Relaxed structures from a DFT study of Hf(OEt)4 adsorbed on bare Cu(111)

They can include metastable forms and reference structures, such as a clean host or a free molecule. Learned potentials proposed many of the starting structures, and made any amorphous part.

A slab (C8Cu108H20HfO4), relaxed in r2SCAN+rVV10 with the first 54 atoms held:
141
Lattice="13.0813 0 0 -6.5407 11.3288 0 0 0 30" pbc="T T F"
Cu 2.907 0 5
Cu 7.267 0 5
Cu 11.628 0 5
Cu 0.727 1.259 5
Cu 5.087 1.259 5
Cu 9.448 1.259 5
Cu -1.454 2.518 5
Cu 2.907 2.518 5
Cu 7.267 2.518 5
Cu 0.727 3.776 5
Cu 5.087 3.776 5
Cu 9.448 3.776 5
Cu -1.454 5.035 5
Cu 2.907 5.035 5
Cu 7.267 5.035 5
Cu -3.634 6.294 5
Cu 0.727 6.294 5
Cu 5.087 6.294 5
Cu -1.454 7.553 5
Cu 2.907 7.553 5
Cu 7.267 7.553 5
Cu -3.634 8.811 5
Cu 0.727 8.811 5
Cu 5.087 8.811 5
Cu -5.814 10.07 5
Cu -1.454 10.07 5
Cu 2.907 10.07 5
Cu 1.454 0 7.056
Cu 5.814 0 7.056
Cu 10.174 0 7.056
Cu -0.727 1.259 7.056
Cu 3.634 1.259 7.056
Cu 7.994 1.259 7.056
Cu 1.454 2.518 7.056
Cu 5.814 2.518 7.056
Cu 10.174 2.518 7.056
Cu -0.727 3.776 7.056
Cu 3.634 3.776 7.056
Cu 7.994 3.776 7.056
Cu -2.907 5.035 7.056
Cu 1.454 5.035 7.056
Cu 5.814 5.035 7.056
Cu -0.727 6.294 7.056
Cu 3.634 6.294 7.056
Cu 7.994 6.294 7.056
Cu -2.907 7.553 7.056
Cu 1.454 7.553 7.056
Cu 5.814 7.553 7.056
Cu -5.087 8.811 7.056
Cu -0.727 8.811 7.056
Cu 3.634 8.811 7.056
Cu -2.907 10.07 7.056
Cu 1.454 10.07 7.056
Cu 5.814 10.07 7.056
Cu 2.176 1.246 9.092
Cu 6.543 1.231 9.134
Cu 10.908 1.232 9.109
Cu -0.007 2.505 9.099
Cu 4.353 2.508 9.092
Cu 8.713 2.511 9.084
Cu 2.172 3.762 9.1
Cu 6.53 3.764 9.095
Cu 10.891 3.762 9.096
Cu -0.01 5.022 9.098
Cu 4.35 5.024 9.099
Cu 8.71 5.026 9.1
Cu -2.19 6.276 9.098
Cu 2.17 6.275 9.101
Cu 6.53 6.279 9.097
Cu -0.01 7.538 9.097
Cu 4.35 7.541 9.095
Cu 8.715 7.538 9.098
Cu -2.184 8.796 9.094
Cu 2.171 8.785 9.076
Cu 6.534 8.797 9.099
Cu -4.366 10.057 9.094
Cu 0.006 10.071 9.137
Cu 4.372 10.072 9.105
Cu -2.184 11.314 9.096
Cu 2.153 11.315 9.094
Cu 6.516 11.316 9.137
Cu 0.737 1.256 11.122
Cu 5.055 1.253 11.118
Cu 9.431 1.252 11.077
Cu 2.897 2.506 11.144
Cu 7.258 2.533 11.124
Cu 11.621 2.526 11.129
Cu 0.718 3.763 11.141
Cu 5.073 3.762 11.137
Cu 9.438 3.759 11.138
Cu -1.466 5.02 11.146
Cu 2.896 5.016 11.144
Cu 7.256 5.024 11.143
Cu 0.715 6.266 11.143
Cu 5.075 6.268 11.142
Cu 9.438 6.272 11.143
Cu -1.465 7.527 11.134
Cu 2.899 7.527 11.14
Cu 7.26 7.524 11.134
Cu -3.642 8.784 11.137
Cu 0.723 8.762 11.132
Cu 5.078 8.767 11.127
Cu -1.481 10.044 11.125
Cu 2.892 10.027 11.058
Cu 7.275 10.036 11.125
Cu -3.647 11.311 11.132
Cu 0.723 11.308 11.281
Cu 5.071 11.304 11.272
O 7.434 0.116 13.284
O 11.415 0.106 13.265
H 5.76 1.262 13.634
H 6.993 9.761 13.55
H -1.484 10.187 13.575
H 0.171 0.91 13.72
Hf 2.883 11.117 13.722
H 8.171 3.169 13.934
H 3.478 7.634 13.876
H 0.976 7.71 13.932
C 6.354 0.487 14.142
C 12.514 0.232 14.17
H 10.595 2.699 14.352
C 6.595 10.216 14.467
C -1.047 10.623 14.484
O 2.892 9.448 14.629
C 2.942 8.045 14.746
C 1.553 7.451 14.826
C 8.631 3.386 14.903
H 8.923 4.439 14.904
H 1.613 6.361 14.883
H 5.856 9.532 14.89
H 6.777 0.936 15.048
H -0.459 9.849 14.98
H 12.145 0.698 15.091
O 9.485 1.128 15.109
C 9.839 2.5 15.128
H -1.87 10.92 15.138
H -5.658 10.323 15.172
H 3.523 7.793 15.641
H 7.884 3.23 15.684
H 1.021 7.821 15.704
H 10.3 2.72 16.098

A slab (C8Cu108H20HfO4), relaxed in r2SCAN+rVV10 with the first 54 atoms held:
141
Lattice="13.0813 0 0 -6.5407 11.3288 0 0 0 30" pbc="T T F"
Cu 2.907 0 5
Cu 7.267 0 5
Cu 11.628 0 5
Cu 0.727 1.259 5
Cu 5.087 1.259 5
Cu 9.448 1.259 5
Cu -1.454 2.518 5
Cu 2.907 2.518 5
Cu 7.267 2.518 5
Cu 0.727 3.776 5
Cu 5.087 3.776 5
Cu 9.448 3.776 5
Cu -1.454 5.035 5
Cu 2.907 5.035 5
Cu 7.267 5.035 5
Cu -3.634 6.294 5
Cu 0.727 6.294 5
Cu 5.087 6.294 5
Cu -1.454 7.553 5
Cu 2.907 7.553 5
Cu 7.267 7.553 5
Cu -3.634 8.811 5
Cu 0.727 8.811 5
Cu 5.087 8.811 5
Cu -5.814 10.07 5
Cu -1.454 10.07 5
Cu 2.907 10.07 5
Cu 1.454 0 7.056
Cu 5.814 0 7.056
Cu 10.174 0 7.056
Cu -0.727 1.259 7.056
Cu 3.634 1.259 7.056
Cu 7.994 1.259 7.056
Cu 1.454 2.518 7.056
Cu 5.814 2.518 7.056
Cu 10.174 2.518 7.056
Cu -0.727 3.776 7.056
Cu 3.634 3.776 7.056
Cu 7.994 3.776 7.056
Cu -2.907 5.035 7.056
Cu 1.454 5.035 7.056
Cu 5.814 5.035 7.056
Cu -0.727 6.294 7.056
Cu 3.634 6.294 7.056
Cu 7.994 6.294 7.056
Cu -2.907 7.553 7.056
Cu 1.454 7.553 7.056
Cu 5.814 7.553 7.056
Cu -5.087 8.811 7.056
Cu -0.727 8.811 7.056
Cu 3.634 8.811 7.056
Cu -2.907 10.07 7.056
Cu 1.454 10.07 7.056
Cu 5.814 10.07 7.056
Cu 2.204 8.8 9.048
Cu 2.169 1.246 9.094
Cu 6.538 1.234 9.124
Cu 10.889 1.24 9.098
Cu -0.012 2.502 9.094
Cu 4.348 2.514 9.085
Cu 8.716 2.503 9.097
Cu 2.168 3.766 9.095
Cu 6.533 3.763 9.097
Cu 10.894 3.757 9.093
Cu 0.001 5.038 9.14
Cu 4.35 5.028 9.094
Cu 8.713 5.017 9.101
Cu -2.194 6.277 9.096
Cu 2.153 6.286 9.138
Cu 6.54 6.28 9.099
Cu -0.013 7.508 9.07
Cu 4.36 7.538 9.1
Cu 8.718 7.54 9.099
Cu -2.179 8.815 9.118
Cu 6.537 8.796 9.1
Cu -4.37 10.053 9.098
Cu -0.019 10.078 9.082
Cu 4.359 10.06 9.101
Cu -2.185 11.306 9.12
Cu 2.151 11.309 9.138
Cu 6.533 11.315 9.101
Cu 0.764 8.766 10.954
Cu 0.708 1.235 11.143
Cu 9.44 1.24 11.147
Cu 5.043 1.287 11.095
Cu 2.882 2.5 11.131
Cu 7.263 2.508 11.131
Cu 11.612 2.491 11.14
Cu 0.709 3.737 11.126
Cu 5.082 3.77 11.134
Cu 9.434 3.753 11.143
Cu -1.488 4.999 11.126
Cu 2.91 5.003 11.128
Cu 7.261 5.019 11.144
Cu 5.085 6.276 11.134
Cu 9.437 6.274 11.14
Cu -1.466 7.539 11.116
Cu 7.262 7.532 11.142
Cu 2.928 7.551 11.137
Cu -3.652 8.791 11.15
Cu 5.092 8.795 11.146
Cu 2.904 10.036 11.148
Cu 7.255 10.051 11.142
Cu -3.661 11.31 11.13
Cu 5.074 11.308 11.142
Cu -1.466 10.027 11.222
Cu 0.724 11.303 11.247
Cu 0.717 6.275 11.289
O -0.349 10.586 12.989
H 5.028 0.93 13.343
O 0.649 6.636 13.28
H 2.664 4.837 13.553
Hf 0.282 8.639 13.602
H -2.441 6.208 13.848
C 5.644 0.216 13.918
H 7.406 1.446 13.948
H 0.197 4.737 13.925
H 4.181 8.301 13.872
H 3.102 10.557 14.013
H -3.156 8.597 14.095
C 0.778 5.605 14.263
C 2.227 5.237 14.478
H -1.565 11.014 14.604
C 6.738 0.946 14.657
O 1.771 9.143 14.687
H 2.807 6.111 14.778
C -2.812 6.593 14.804
O -1.221 8.412 14.764
C 4.166 8.864 14.812
C 2.999 9.825 14.829
H 9.203 6.362 14.867
C -2.591 8.089 14.891
H 5.109 9.411 14.89
H 2.317 4.466 15.247
H 0.328 5.962 15.198
H 7.326 0.256 15.265
H 6.305 1.706 15.312
H -2.292 6.074 15.611
H 4.101 8.157 15.64
H 2.976 10.385 15.772
H -2.947 8.476 15.852

A slab (C8Cu108H20HfO4), relaxed in r2SCAN+rVV10 with the first 54 atoms held:
141
Lattice="13.0813 0 0 -6.5407 11.3288 0 0 0 30" pbc="T T F"
Cu 2.907 0 5
Cu 7.267 0 5
Cu 11.628 0 5
Cu 0.727 1.259 5
Cu 5.087 1.259 5
Cu 9.448 1.259 5
Cu -1.454 2.518 5
Cu 2.907 2.518 5
Cu 7.267 2.518 5
Cu 0.727 3.776 5
Cu 5.087 3.776 5
Cu 9.448 3.776 5
Cu -1.454 5.035 5
Cu 2.907 5.035 5
Cu 7.267 5.035 5
Cu -3.634 6.294 5
Cu 0.727 6.294 5
Cu 5.087 6.294 5
Cu -1.454 7.553 5
Cu 2.907 7.553 5
Cu 7.267 7.553 5
Cu -3.634 8.811 5
Cu 0.727 8.811 5
Cu 5.087 8.811 5
Cu -5.814 10.07 5
Cu -1.454 10.07 5
Cu 2.907 10.07 5
Cu 1.454 0 7.056
Cu 5.814 0 7.056
Cu 10.174 0 7.056
Cu -0.727 1.259 7.056
Cu 3.634 1.259 7.056
Cu 7.994 1.259 7.056
Cu 1.454 2.518 7.056
Cu 5.814 2.518 7.056
Cu 10.174 2.518 7.056
Cu -0.727 3.776 7.056
Cu 3.634 3.776 7.056
Cu 7.994 3.776 7.056
Cu -2.907 5.035 7.056
Cu 1.454 5.035 7.056
Cu 5.814 5.035 7.056
Cu -0.727 6.294 7.056
Cu 3.634 6.294 7.056
Cu 7.994 6.294 7.056
Cu -2.907 7.553 7.056
Cu 1.454 7.553 7.056
Cu 5.814 7.553 7.056
Cu -5.087 8.811 7.056
Cu -0.727 8.811 7.056
Cu 3.634 8.811 7.056
Cu -2.907 10.07 7.056
Cu 1.454 10.07 7.056
Cu 5.814 10.07 7.056
Cu 10.925 1.246 9.045
Cu 2.177 1.247 9.1
Cu 6.544 1.227 9.121
Cu -0.001 2.506 9.098
Cu 4.358 2.502 9.1
Cu 8.707 2.537 9.069
Cu 2.179 3.764 9.099
Cu 6.528 3.767 9.096
Cu 10.875 3.757 9.136
Cu -0.009 5.015 9.095
Cu 4.352 5.025 9.101
Cu 8.72 5.007 9.139
Cu -2.191 6.277 9.096
Cu 2.172 6.281 9.095
Cu 6.533 6.286 9.094
Cu -0.012 7.53 9.085
Cu 4.355 7.539 9.097
Cu 8.71 7.541 9.095
Cu -2.188 8.796 9.095
Cu 2.178 8.809 9.126
Cu 6.529 8.803 9.098
Cu -4.365 10.056 9.1
Cu -0.004 10.065 9.123
Cu 4.331 10.063 9.137
Cu -2.189 11.317 9.099
Cu 2.16 11.294 9.08
Cu 6.54 11.313 9.1
Cu 9.484 1.269 10.945
Cu 0.732 1.239 11.146
Cu -1.433 2.48 11.136
Cu 2.902 2.501 11.14
Cu 7.254 2.496 11.118
Cu 0.724 3.755 11.137
Cu 5.077 3.758 11.14
Cu -1.449 5.03 11.129
Cu 2.899 5.013 11.142
Cu 7.231 5.033 11.128
Cu 0.722 6.264 11.136
Cu 5.072 6.278 11.144
Cu 9.434 6.295 11.127
Cu -1.475 7.532 11.135
Cu 2.901 7.523 11.131
Cu 7.254 7.541 11.138
Cu 0.685 8.747 11.1
Cu -3.649 8.797 11.142
Cu 5.079 8.792 11.141
Cu -1.477 10.051 11.132
Cu 7.256 10.054 11.139
Cu -3.645 11.309 11.14
Cu 5.085 11.327 11.145
Cu 7.263 0.004 11.231
Cu 5.072 1.24 11.15
Cu 2.904 10.062 11.248
Cu 9.438 3.758 11.277
O 1.882 10.785 13.012
O 9.341 3.397 13.269
H 0.696 9.139 13.406
Hf 9.13 1.378 13.607
H -1.648 5.064 13.647
H 5.353 0.915 13.828
H 8.955 5.334 13.84
H 3.079 8.53 13.866
H 5.744 10.273 13.87
H -0.466 1.426 14.031
C 1.363 9.824 13.956
H 6.455 3.131 14.21
C 9.456 4.442 14.239
O 10.699 0.965 14.602
C -2.176 4.736 14.551
C 2.48 9.055 14.618
H 0.754 10.363 14.688
C 12.091 0.867 14.82
C 5.309 1.409 14.805
C 6.004 10.752 14.819
O 7.713 1.639 14.881
H 4.37 1.964 14.858
H -1.673 3.846 14.935
H -5.992 10.699 14.937
C 6.488 2.343 14.978
H 8.919 4.133 15.145
H 3.136 9.725 15.175
H -2.099 5.533 15.293
H 2.068 8.313 15.306
H 5.306 0.638 15.579
H 5.536 10.193 15.631
H -0.757 1.344 15.778
H 6.449 2.832 15.958

A slab (C8Cu108H20HfO4), relaxed in r2SCAN+rVV10 with the first 54 atoms held:
141
Lattice="13.0813 0 0 -6.5407 11.3288 0 0 0 30" pbc="T T F"
Cu 2.907 0 5
Cu 7.267 0 5
Cu 11.628 0 5
Cu 0.727 1.259 5
Cu 5.087 1.259 5
Cu 9.448 1.259 5
Cu -1.454 2.518 5
Cu 2.907 2.518 5
Cu 7.267 2.518 5
Cu 0.727 3.776 5
Cu 5.087 3.776 5
Cu 9.448 3.776 5
Cu -1.454 5.035 5
Cu 2.907 5.035 5
Cu 7.267 5.035 5
Cu -3.634 6.294 5
Cu 0.727 6.294 5
Cu 5.087 6.294 5
Cu -1.454 7.553 5
Cu 2.907 7.553 5
Cu 7.267 7.553 5
Cu -3.634 8.811 5
Cu 0.727 8.811 5
Cu 5.087 8.811 5
Cu -5.814 10.07 5
Cu -1.454 10.07 5
Cu 2.907 10.07 5
Cu 1.454 0 7.056
Cu 5.814 0 7.056
Cu 10.174 0 7.056
Cu -0.727 1.259 7.056
Cu 3.634 1.259 7.056
Cu 7.994 1.259 7.056
Cu 1.454 2.518 7.056
Cu 5.814 2.518 7.056
Cu 10.174 2.518 7.056
Cu -0.727 3.776 7.056
Cu 3.634 3.776 7.056
Cu 7.994 3.776 7.056
Cu -2.907 5.035 7.056
Cu 1.454 5.035 7.056
Cu 5.814 5.035 7.056
Cu -0.727 6.294 7.056
Cu 3.634 6.294 7.056
Cu 7.994 6.294 7.056
Cu -2.907 7.553 7.056
Cu 1.454 7.553 7.056
Cu 5.814 7.553 7.056
Cu -5.087 8.811 7.056
Cu -0.727 8.811 7.056
Cu 3.634 8.811 7.056
Cu -2.907 10.07 7.056
Cu 1.454 10.07 7.056
Cu 5.814 10.07 7.056
Cu 2.162 1.248 9.115
Cu 6.54 1.245 9.094
Cu 10.903 1.252 9.142
Cu 4.36 2.504 9.09
Cu 8.714 2.505 9.089
Cu 2.171 3.763 9.092
Cu 6.533 3.765 9.097
Cu 10.901 3.754 9.115
Cu -0.007 5.02 9.092
Cu 4.352 5.02 9.098
Cu 8.709 5.033 9.084
Cu -2.191 6.287 9.09
Cu 2.17 6.276 9.094
Cu 6.529 6.283 9.097
Cu -0.008 7.538 9.098
Cu 4.348 7.534 9.09
Cu 8.71 7.544 9.094
Cu -2.186 8.799 9.097
Cu 2.171 8.791 9.09
Cu 6.531 8.799 9.09
Cu -4.368 10.058 9.089
Cu -0.003 10.055 9.097
Cu 4.358 10.065 9.105
Cu -2.175 11.317 9.084
Cu 2.175 11.314 9.09
Cu 6.534 11.327 9.142
Cu -0.014 2.492 9.166
Cu 5.086 1.241 11.127
Cu 9.402 1.236 11.117
Cu 2.924 2.522 11.106
Cu 7.246 2.502 11.136
Cu 0.734 3.789 11.126
Cu 5.082 3.762 11.142
Cu 9.398 3.78 11.087
Cu 2.903 5.025 11.143
Cu 7.246 5.024 11.138
Cu -1.458 5.051 11.107
Cu 0.72 6.285 11.143
Cu 5.074 6.271 11.14
Cu 9.433 6.283 11.128
Cu -1.463 7.54 11.141
Cu 2.894 7.529 11.129
Cu 7.257 7.526 11.142
Cu -3.637 8.784 11.136
Cu 0.714 8.788 11.139
Cu 5.079 8.766 11.108
Cu -1.452 10.045 11.138
Cu 2.872 10.04 11.107
Cu 7.27 10.018 11.117
Cu -3.604 11.287 11.086
Cu 0.709 11.307 11.142
Cu 5.065 11.291 11.198
Cu 0.751 1.228 11.26
Cu 11.591 2.523 11.261
H 3.165 0.704 13.379
O 1.168 1.182 13.413
O 11.351 2.862 13.432
H 9.96 4.372 13.392
O 4.817 10.883 13.699
H 8.766 2.211 13.828
H 4.628 8.849 13.793
H 3.113 9.755 13.758
Hf 12.33 1.21 13.921
H -4.684 9.947 13.858
C 2.329 0.706 14.095
C 10.358 3.635 14.106
C 4.128 9.749 14.178
C 9.242 2.767 14.642
C -4.424 10.647 14.658
H 2.58 1.425 14.883
H -2.231 4.195 14.909
H 8.477 3.383 15.121
H -3.509 10.287 15.135
H 9.619 2.052 15.38
H -5.225 10.642 15.404
C 4.083 9.734 15.691
O -0.626 1.381 15.81
H 3.541 8.853 16.039
H 5.093 9.707 16.106
H 3.574 10.624 16.07
C -0.558 1.463 17.208
H -0.278 3.6 17.27
H 11.115 3.083 17.391
H 0.462 1.218 17.526
H 11.854 0.708 17.637
C -0.944 2.846 17.691
H -0.884 2.899 18.78

The free adsorbate (C8H20HfO4), relaxed in r2SCAN+rVV10:
33
C8H20HfO4
Hf 0.461 0.384 0.031
C -1.031 -3.26 0.964
C 0.229 -2.586 1.471
O 0.411 -1.337 0.872
H -1.165 -4.233 1.441
H -1.905 -2.645 1.18
H -0.975 -3.408 -0.116
H 0.178 -2.459 2.559
H 1.104 -3.214 1.258
C -3.265 -0.445 -1.268
C -2.368 0.715 -1.651
O -1.154 0.667 -0.96
H -3.484 -0.42 -0.199
H -2.777 -1.395 -1.494
H -4.208 -0.4 -1.815
H -2.867 1.667 -1.428
H -2.169 0.698 -2.73
C -0.892 3.555 1.839
C 0.416 2.868 2.182
O 0.625 1.742 1.38
H -0.892 3.876 0.796
H -1.731 2.871 1.986
H -1.046 4.431 2.472
H 0.416 2.56 3.235
H 1.254 3.564 2.048
C 3.637 -1.187 -1.654
C 3.128 0.222 -1.892
O 1.962 0.472 -1.165
H 3.857 -1.338 -0.596
H 2.885 -1.919 -1.954
H 4.548 -1.371 -2.228
H 3.894 0.953 -1.604
H 2.924 0.373 -2.96

A slab (C8Cu108H20HfO4), relaxed in rev-vdW-DF2 with the first 54 atoms held:
141
Lattice="13.2553 0 0 -6.6277 11.4794 0 0 0 30.399" pbc="T T F"
Cu 2.946 0 5.066
Cu 7.364 0 5.066
Cu 11.783 0 5.066
Cu 0.737 1.276 5.066
Cu 5.155 1.276 5.066
Cu 9.574 1.276 5.066
Cu -1.473 2.551 5.066
Cu 2.946 2.551 5.066
Cu 7.364 2.551 5.066
Cu 0.737 3.826 5.066
Cu 5.155 3.826 5.066
Cu 9.574 3.826 5.066
Cu -1.473 5.102 5.066
Cu 2.946 5.102 5.066
Cu 7.364 5.102 5.066
Cu -3.682 6.378 5.066
Cu 0.737 6.378 5.066
Cu 5.155 6.378 5.066
Cu -1.473 7.654 5.066
Cu 2.946 7.654 5.066
Cu 7.364 7.654 5.066
Cu -3.682 8.928 5.066
Cu 0.737 8.928 5.066
Cu 5.155 8.928 5.066
Cu -5.891 10.204 5.066
Cu -1.473 10.204 5.066
Cu 2.946 10.204 5.066
Cu 1.473 0 7.15
Cu 5.891 0 7.15
Cu 10.309 0 7.15
Cu -0.737 1.276 7.15
Cu 3.682 1.276 7.15
Cu 8.1 1.276 7.15
Cu 1.473 2.551 7.15
Cu 5.891 2.551 7.15
Cu 10.309 2.551 7.15
Cu -0.737 3.826 7.15
Cu 3.682 3.826 7.15
Cu 8.1 3.826 7.15
Cu -2.946 5.102 7.15
Cu 1.473 5.102 7.15
Cu 5.891 5.102 7.15
Cu -0.737 6.378 7.15
Cu 3.682 6.378 7.15
Cu 8.1 6.378 7.15
Cu -2.946 7.654 7.15
Cu 1.473 7.654 7.15
Cu 5.891 7.654 7.15
Cu -5.155 8.928 7.15
Cu -0.737 8.928 7.15
Cu 3.682 8.928 7.15
Cu -2.946 10.204 7.15
Cu 1.473 10.204 7.15
Cu 5.891 10.204 7.15
Cu 11.049 1.245 9.229
Cu 2.203 1.258 9.21
Cu -0.01 2.535 9.216
Cu 4.409 2.537 9.211
Cu 8.826 2.539 9.204
Cu 2.198 3.808 9.219
Cu 6.615 3.809 9.214
Cu 11.032 3.809 9.213
Cu -0.013 5.085 9.218
Cu 4.406 5.087 9.219
Cu 8.823 5.088 9.219
Cu -2.222 6.356 9.218
Cu 2.196 6.355 9.219
Cu 6.614 6.359 9.217
Cu -0.013 7.635 9.214
Cu 4.405 7.637 9.213
Cu 8.827 7.634 9.217
Cu -2.217 8.908 9.211
Cu 2.198 8.902 9.197
Cu 6.617 8.91 9.217
Cu -4.427 10.187 9.212
Cu 4.426 10.203 9.229
Cu -2.217 11.461 9.213
Cu 2.18 11.46 9.219
Cu 6.628 1.242 9.254
Cu 0.004 10.202 9.255
Cu 6.597 11.462 9.255
Cu 9.55 1.262 11.232
Cu 2.928 10.155 11.223
Cu 0.743 1.266 11.265
Cu 5.117 1.261 11.265
Cu 2.932 2.532 11.293
Cu 7.35 2.558 11.275
Cu 11.771 2.555 11.271
Cu 0.723 3.806 11.29
Cu 5.136 3.804 11.288
Cu 9.559 3.802 11.286
Cu -1.491 5.081 11.296
Cu 2.93 5.076 11.293
Cu 7.348 5.084 11.292
Cu 0.721 6.343 11.292
Cu 5.138 6.345 11.293
Cu 9.558 6.349 11.292
Cu -1.489 7.621 11.282
Cu 2.933 7.621 11.285
Cu 7.351 7.619 11.286
Cu -3.697 8.895 11.286
Cu 0.727 8.871 11.277
Cu 5.142 8.877 11.276
Cu -1.507 10.169 11.265
Cu 7.365 10.164 11.27
Cu -3.7 11.453 11.282
Cu 0.727 11.45 11.433
Cu 5.134 11.449 11.421
O 11.531 0.169 13.439
O 7.536 0.073 13.463
H 0.107 1.043 13.843
H 5.76 1.067 13.84
H 7.055 10.025 13.818
H -1.359 10.076 13.771
Hf 2.915 11.31 13.923
H 8.161 3.229 14.178
H 1.309 7.629 14.188
H 3.813 7.861 14.248
C 6.43 0.339 14.339
C 12.634 0.371 14.338
H 10.596 2.881 14.709
C -0.951 10.549 14.683
C 6.665 10.538 14.715
O 2.976 9.643 14.848
C 1.868 7.509 15.131
C 3.185 8.261 15.068
H 12.255 0.889 15.237
C 8.552 3.398 15.195
H -0.291 9.822 15.179
H 5.948 9.866 15.21
H 6.823 0.82 15.252
O 9.559 1.185 15.303
H 8.774 4.472 15.296
H 2.052 6.434 15.282
C 9.811 2.578 15.431
H -5.744 10.717 15.397
H -1.797 10.776 15.351
H 7.769 3.133 15.92
H 1.244 7.878 15.959
H 3.748 8.139 16.01
H 10.204 2.763 16.446

A slab (C8Cu108H20HfO4), relaxed in vdW-DF2 with the first 54 atoms held:
141
Lattice="13.7917 0 0 -6.8958 11.9439 0 0 0 31.629" pbc="T T F"
Cu 3.065 0 5.271
Cu 7.662 0 5.271
Cu 12.259 0 5.271
Cu 0.766 1.327 5.271
Cu 5.363 1.327 5.271
Cu 9.961 1.327 5.271
Cu -1.533 2.655 5.271
Cu 3.065 2.655 5.271
Cu 7.662 2.655 5.271
Cu 0.767 3.981 5.271
Cu 5.363 3.981 5.271
Cu 9.961 3.981 5.271
Cu -1.533 5.308 5.271
Cu 3.065 5.308 5.271
Cu 7.662 5.308 5.271
Cu -3.831 6.636 5.271
Cu 0.766 6.636 5.271
Cu 5.363 6.636 5.271
Cu -1.533 7.963 5.271
Cu 3.065 7.963 5.271
Cu 7.662 7.963 5.271
Cu -3.831 9.289 5.271
Cu 0.767 9.289 5.271
Cu 5.363 9.289 5.271
Cu -6.13 10.617 5.271
Cu -1.533 10.617 5.271
Cu 3.065 10.617 5.271
Cu 1.533 0 7.439
Cu 6.13 0 7.439
Cu 10.726 0 7.439
Cu -0.766 1.327 7.439
Cu 3.831 1.327 7.439
Cu 8.428 1.327 7.439
Cu 1.533 2.655 7.439
Cu 6.13 2.655 7.439
Cu 10.726 2.655 7.439
Cu -0.766 3.981 7.439
Cu 3.831 3.981 7.439
Cu 8.428 3.981 7.439
Cu -3.065 5.308 7.439
Cu 1.533 5.308 7.439
Cu 6.13 5.308 7.439
Cu -0.767 6.636 7.439
Cu 3.831 6.636 7.439
Cu 8.428 6.636 7.439
Cu -3.065 7.963 7.439
Cu 1.533 7.963 7.439
Cu 6.13 7.963 7.439
Cu -5.363 9.289 7.439
Cu -0.767 9.289 7.439
Cu 3.831 9.289 7.439
Cu -3.065 10.617 7.439
Cu 1.533 10.617 7.439
Cu 6.13 10.617 7.439
Cu 2.285 1.298 9.58
Cu 6.893 1.279 9.63
Cu 11.488 1.284 9.606
Cu -0.014 2.628 9.581
Cu 4.583 2.63 9.579
Cu 9.178 2.633 9.574
Cu 2.281 3.951 9.589
Cu 6.875 3.957 9.58
Cu 11.47 3.958 9.579
Cu -0.02 5.28 9.588
Cu 4.579 5.282 9.588
Cu 9.173 5.287 9.589
Cu -2.319 6.606 9.589
Cu 2.278 6.601 9.587
Cu 6.877 6.609 9.588
Cu -0.022 7.933 9.58
Cu 4.578 7.936 9.578
Cu 9.177 7.937 9.589
Cu -2.314 9.259 9.579
Cu 2.281 9.253 9.562
Cu 6.88 9.262 9.585
Cu -4.613 10.593 9.581
Cu -0.001 10.609 9.631
Cu 4.596 10.606 9.605
Cu -2.315 11.916 9.58
Cu 2.266 11.913 9.597
Cu 6.851 11.916 9.635
Cu 0.758 1.301 11.723
Cu 5.317 1.294 11.722
Cu 9.925 1.312 11.69
Cu 7.632 2.657 11.724
Cu 12.244 2.656 11.713
Cu 9.936 3.95 11.749
Cu -1.56 7.919 11.746
Cu 3.044 7.907 11.733
Cu -3.857 9.245 11.75
Cu 0.742 9.207 11.724
Cu 5.346 9.216 11.727
Cu 3.035 10.538 11.693
Cu -1.577 10.568 11.722
Cu 7.65 10.565 11.733
Cu -3.86 11.903 11.749
Cu 3.041 2.617 11.753
Cu 0.746 3.946 11.753
Cu 5.334 3.943 11.75
Cu -1.56 5.278 11.758
Cu 3.04 5.264 11.754
Cu 7.636 5.279 11.756
Cu 0.741 6.584 11.753
Cu 5.338 6.585 11.753
Cu 9.935 6.596 11.756
Cu 7.64 7.918 11.752
Cu 0.758 11.895 11.907
Cu 5.317 11.897 11.905
O 7.97 0.053 14.077
O 11.82 0.136 14.063
H 6.149 0.999 14.393
H -0.193 1.154 14.395
H -1.14 10.455 14.554
H 7.188 10.635 14.607
Hf 3.011 11.494 14.644
H 3.643 7.753 14.719
H 1.128 7.798 14.824
C 6.836 0.354 14.951
C 12.925 0.496 14.953
O 3.059 9.656 15.235
H 10.604 3.073 15.337
H 8.836 2.966 15.373
C -0.77 11.025 15.411
C 6.776 11.2 15.448
C 3.123 8.258 15.542
C 1.724 7.669 15.731
H 7.207 0.92 15.812
H 12.517 1.062 15.796
H 1.795 6.598 15.944
C 9.731 3.043 15.996
H -0.094 10.385 15.985
H 6.109 10.542 16.012
H -1.625 11.283 16.044
H -6.189 11.497 16.099
O 9.887 0.601 16.289
H 3.724 8.134 16.449
H 9.685 3.987 16.545
H 1.208 8.155 16.562
C 9.823 1.865 16.973
H 8.952 1.846 17.637
H 10.716 1.955 17.601
